Relaxed crystal structures

Zr3AsTe3 (P21/m), relaxed in r2SCAN:
{"group": "P2_1/m", "cell": {"a": 8.156, "b": 4.004, "c": 11.318, "beta": 90.56}, "sites": [["Zr", "2e", 0.0995, 0.25, 0.1172], ["Zr", "2e", 0.1165, 0.25, 0.6441], ["Zr", "2e", 0.6709, 0.25, 0.1247], ["As", "2e", 0.1169, 0.25, 0.8791], ["Te", "2e", 0.1453, 0.25, 0.3773], ["Te", "2e", 0.6179, 0.25, 0.868], ["Te", "2e", 0.628, 0.25, 0.3755]]}

Zr3AsTe3 (P63/m), relaxed in r2SCAN:
{"group": "P6_3/m", "cell": {"a": 11.045, "c": 3.873}, "sites": [["Zr", "6h", 0.5008, 0.1431, 0.25], ["Te", "6h", 0.3458, 0.2976, 0.25], ["As", "2c", "1/3", "2/3", 0.25]]}

Zr3AsTe3 (P63/m), relaxed in PBEsol:
{"group": "P6_3/m", "cell": {"a": 10.913, "c": 3.779}, "sites": [["Zr", "6h", 0.5002, 0.1396, 0.25], ["Te", "6h", 0.3442, 0.2923, 0.25], ["As", "2c", "1/3", "2/3", 0.25]]}

Zr4Co2In5 (P2/m), relaxed in PBEsol:
{"group": "P2/m", "cell": {"a": 7.44, "b": 3.256, "c": 8.966, "beta": 94.86}, "sites": [["Zr", "2m", 0.2982, 0, 0.5606], ["Zr", "2m", 0.3171, 0, 0.1593], ["Co", "2n", 0.4229, 0.5, 0.3664], ["In", "1b", 0, 0.5, 0], ["In", "2n", 0.04, 0.5, 0.3322], ["In", "2n", 0.3422, 0.5, 0.8584]]}

CaZrAs2 (R-3m), relaxed in r2SCAN:
{"group": "R-3m", "cell": {"a": 3.964, "c": 20.361}, "sites": [["Ca", "3a", 0, 0, 0], ["Zr", "3b", 0, 0, 0.5], ["As", "6c", 0, 0, 0.2421]]}
